Relaxed surfaces of Y2Hf2O5Se2 (I4/mmm)

Miller indices refer to the conventional cell with roughly a = 4.0 Å, c = 24.4 Å. A slab's termination, or an adsorbate's site, needn't be the most stable one. Unless it was free, the lattice is the bulk crystal's, which may come from another functional.

A (001) slab (4 Hf, 10 O, 4 Se and 4 Y atoms), relaxed in r2SCAN+rVV10 with the first 12 atoms held:
22
Lattice="3.9331 0 0 0 3.9331 0 0 0 37.4803" pbc="T T F"
O 0 0 12.671
Hf 0 0 14.609
O 1.967 0 15.183
O 0 1.967 15.183
Y 1.967 1.967 16.702
Se 0 0 17.692
Se 1.967 1.967 19.789
Y 0 0 20.778
O 1.967 0 22.298
O 0 1.967 22.298
Hf 1.967 1.967 22.872
O 1.967 1.967 24.81
Se 0 0 7.597
Y 1.967 1.967 8.684
O 1.967 0 10.17
O 0 1.967 10.17
Hf 0 0 10.73
Hf 1.967 1.967 26.75
O 1.967 0 27.31
O 0 1.967 27.31
Y 0 0 28.796
Se 1.967 1.967 29.883
